Relaxed structures: I4/mmm Pt2Si(100) on Fm-3m Cu(100)

4 cells of Pt2Si(100) on 15 of Cu(100), with [010] along [01-2]; the film is strained by +1.3% and +0.5% in the plane and −1.1% along its normal. The learned potential PET-MAD placed the film on the substrate, for up to three pairs of terminations. DFT then relaxed up to 6 Å on each side of the interface, with the rest of the substrate held and the rest of the film rigid, and the same atoms of each slab alone.

The interface (105 Cu, 48 Pt and 24 Si atoms), relaxed in r2SCAN+rVV10:
177
Lattice="2.5239 7.5718 0 -12.6197 0 0 0 0 35.84" pbc="T T F"
Cu -10.096 2.523 6.75
Cu -7.572 2.523 6.75
Cu -5.048 2.523 6.75
Cu -2.524 2.523 6.75
Cu 0 2.523 6.75
Cu -10.096 5.047 6.75
Cu -7.572 5.047 6.75
Cu -5.048 5.047 6.75
Cu -2.524 5.047 6.75
Cu 0 5.047 6.75
Cu -7.572 7.57 6.75
Cu -5.048 7.57 6.75
Cu -2.524 7.57 6.75
Cu 0 7.57 6.75
Cu 2.524 7.57 6.75
Cu -11.358 1.261 8.468
Cu -8.834 1.261 8.468
Cu -6.31 1.261 8.468
Cu -3.787 1.261 8.468
Cu -1.263 1.261 8.468
Cu -8.834 3.784 8.468
Cu -6.31 3.784 8.468
Cu -3.787 3.784 8.468
Cu -1.263 3.784 8.468
Cu 1.261 3.784 8.468
Cu -8.834 6.308 8.468
Cu -6.311 6.308 8.468
Cu -3.787 6.308 8.468
Cu -1.263 6.308 8.468
Cu 1.261 6.308 8.468
Cu -10.095 0.001 10.246
Cu -7.571 0.001 10.246
Cu -5.047 0.001 10.246
Cu -2.523 0.001 10.246
Cu 0.001 0.001 10.246
Cu -10.095 2.525 10.246
Cu -7.571 2.525 10.246
Cu -5.047 2.525 10.246
Cu -2.523 2.525 10.246
Cu 0.001 2.525 10.246
Cu -10.095 5.049 10.246
Cu -7.571 5.049 10.246
Cu -5.047 5.049 10.246
Cu -2.523 5.049 10.246
Cu 0.001 5.049 10.246
Cu -11.358 1.262 11.999
Cu -8.834 1.262 11.999
Cu -6.31 1.262 11.999
Cu -3.786 1.262 11.999
Cu -1.262 1.262 11.999
Cu -8.834 3.786 11.999
Cu -6.31 3.786 11.999
Cu -3.786 3.786 11.999
Cu -1.262 3.786 11.999
Cu 1.262 3.786 11.999
Cu -8.834 6.31 11.999
Cu -6.31 6.31 11.999
Cu -3.786 6.31 11.999
Cu -1.262 6.31 11.999
Cu 1.262 6.31 11.999
Cu -12.602 0.019 13.786
Cu -5.04 0.005 13.782
Cu -2.512 0.024 13.778
Cu -10.109 2.5 13.778
Cu -7.581 2.516 13.78
Cu -5.055 2.546 13.79
Cu -2.542 2.534 13.799
Cu -0.021 2.507 13.786
Cu -10.096 5.046 13.787
Cu -7.571 5.039 13.797
Cu -5.047 5.048 13.783
Cu -2.522 5.057 13.8
Cu 0.001 5.05 13.787
Cu -5.042 7.547 13.79
Cu -7.554 7.563 13.796
Cu -6.316 1.259 15.526
Cu 1.243 3.727 15.529
Cu -1.295 3.771 15.55
Cu -8.796 6.327 15.542
Cu 1.282 6.37 15.53
Cu -8.84 1.225 15.565
Cu -11.358 1.262 15.631
Cu -3.788 1.297 15.565
Cu -1.271 1.264 15.633
Cu -8.871 3.732 15.564
Cu -6.358 3.795 15.59
Cu -3.856 3.851 15.614
Cu -6.238 6.246 15.614
Cu -3.736 6.299 15.597
Cu -1.22 6.361 15.568
Cu 0.062 4.985 17.183
Cu -10.135 5.111 17.169
Cu -5.241 2.564 17.296
Cu -2.635 2.6 17.314
Cu -7.627 4.995 17.338
Cu -2.448 5.105 17.346
Cu -7.477 7.5 17.312
Cu -4.869 7.525 17.305
Cu -4.927 0.13 17.36
Cu -7.706 2.392 17.36
Cu -0.05 2.53 17.432
Cu -10.059 7.563 17.426
Cu -10.219 2.584 17.472
Cu 0.109 7.514 17.476
Cu -5.036 5.039 17.728
Pt -11.2 0.908 19.375
Pt -1.452 1.625 19.378
Pt -6.901 3.639 19.393
Pt -3.238 6.463 19.389
Si -3.625 0.33 19.509
Si -9.027 2.206 19.512
Pt -4.155 2.651 19.51
Si -2.233 4.048 19.492
Pt -9.701 4.476 19.497
Pt -0.442 5.629 19.497
Si -7.904 6.053 19.485
Pt -5.981 7.457 19.512
Si 1.242 5.052 21.197
Si -0.017 1.265 21.342
Pt -4.972 0.776 21.427
Pt -7.682 1.754 21.43
Pt -10.584 2.693 21.405
Si -5.661 3.175 21.41
Pt -0.771 3.598 21.362
Pt -3.651 4.593 21.429
Pt -6.485 5.512 21.428
Pt -9.361 6.505 21.36
Si -4.472 6.929 21.409
Pt 0.452 7.41 21.404
Si -3.482 0.297 23.337
Pt -11.222 0.792 23.318
Pt -1.434 1.738 23.317
Si -9.175 2.234 23.337
Pt -4.252 2.669 23.341
Pt -7.131 3.643 23.346
Si -2.202 4.101 23.329
Pt -9.98 4.602 23.299
Pt -0.155 5.502 23.3
Si -7.932 6.002 23.329
Pt -3.002 6.461 23.346
Pt -5.881 7.433 23.341
Pt -4.913 0.793 25.27
Si -0.018 1.267 25.277
Pt -7.745 1.738 25.27
Pt -10.592 2.686 25.27
Si -5.697 3.16 25.277
Pt -0.804 3.631 25.27
Pt -3.651 4.579 25.27
Si 1.244 5.053 25.277
Pt -6.483 5.524 25.27
Pt -9.33 6.472 25.27
Si -4.435 6.946 25.277
Pt 0.458 7.417 25.27
Pt -11.188 0.781 27.184
Pt -1.468 1.748 27.183
Pt -4.247 2.674 27.184
Pt -7.147 3.641 27.183
Pt -9.926 4.567 27.184
Pt -0.206 5.534 27.183
Pt -2.985 6.46 27.184
Pt -5.885 7.427 27.183
Si -3.487 0.319 27.305
Si -9.166 2.212 27.305
Si -2.225 4.105 27.305
Si -7.904 5.998 27.305
Pt -5.006 0.823 29.086
Pt -7.645 1.705 29.086
Pt -10.685 2.716 29.086
Pt -0.704 3.598 29.086
Pt -3.744 4.609 29.086
Pt -6.383 5.491 29.086
Pt -9.423 6.502 29.086
Pt 0.558 7.384 29.086
Si -0.017 1.266 29.165
Si -5.696 3.158 29.165
Si 1.245 5.051 29.165
Si -4.434 6.944 29.165

The strained slab of I4/mmm Pt2Si(100) alone (48 Pt and 24 Si atoms), relaxed in r2SCAN+rVV10:
72
Lattice="2.5239 7.5718 0 -12.6197 0 0 0 0 23.04" pbc="T T F"
Si -3.609 0.358 6.61
Si -9.054 2.171 6.61
Si -2.347 4.144 6.61
Si -7.792 5.957 6.61
Pt -4.326 2.7 6.717
Pt -7.075 3.614 6.717
Pt -3.064 6.486 6.717
Pt -5.813 7.4 6.717
Pt -10.916 0.691 6.768
Pt -1.746 1.838 6.768
Pt -9.654 4.477 6.768
Pt -0.484 5.624 6.768
Si -0.022 1.265 8.429
Si 1.24 5.051 8.429
Pt -4.946 0.799 8.647
Pt -7.717 1.73 8.647
Pt -10.619 2.691 8.604
Si -5.701 3.157 8.636
Pt -0.782 3.625 8.604
Pt -3.684 4.585 8.647
Pt -6.455 5.516 8.647
Pt -9.357 6.476 8.604
Si -4.439 6.943 8.636
Pt 0.48 7.411 8.604
Si -3.463 0.307 10.537
Pt -11.248 0.798 10.523
Pt -1.415 1.731 10.524
Si -9.2 2.222 10.537
Si -2.201 4.093 10.537
Pt -9.986 4.584 10.523
Pt -0.154 5.517 10.524
Si -7.939 6.008 10.537
Pt -4.257 2.673 10.563
Pt -7.144 3.642 10.563
Pt -2.995 6.459 10.563
Pt -5.882 7.428 10.563
Pt -4.916 0.792 12.489
Si -0.021 1.266 12.495
Pt -7.748 1.737 12.488
Pt -10.595 2.685 12.489
Si -5.7 3.159 12.495
Pt -0.807 3.63 12.488
Pt -3.654 4.578 12.489
Si 1.241 5.052 12.495
Pt -6.486 5.523 12.488
Pt -9.333 6.471 12.489
Si -4.438 6.945 12.495
Pt 0.455 7.416 12.488
Pt -11.191 0.78 14.402
Pt -1.471 1.747 14.401
Pt -4.25 2.673 14.402
Pt -7.15 3.64 14.401
Pt -9.929 4.566 14.402
Pt -0.209 5.533 14.401
Pt -2.988 6.459 14.402
Pt -5.888 7.426 14.401
Si -3.49 0.318 14.523
Si -9.169 2.211 14.523
Si -2.228 4.104 14.523
Si -7.907 5.997 14.523
Pt -5.01 0.822 16.304
Pt -7.648 1.704 16.304
Pt -10.688 2.715 16.304
Pt -0.707 3.597 16.304
Pt -3.748 4.608 16.304
Pt -6.386 5.49 16.304
Pt -9.426 6.501 16.304
Pt 0.555 7.383 16.304
Si -0.02 1.264 16.383
Si -5.699 3.157 16.383
Si 1.242 5.05 16.383
Si -4.437 6.943 16.383
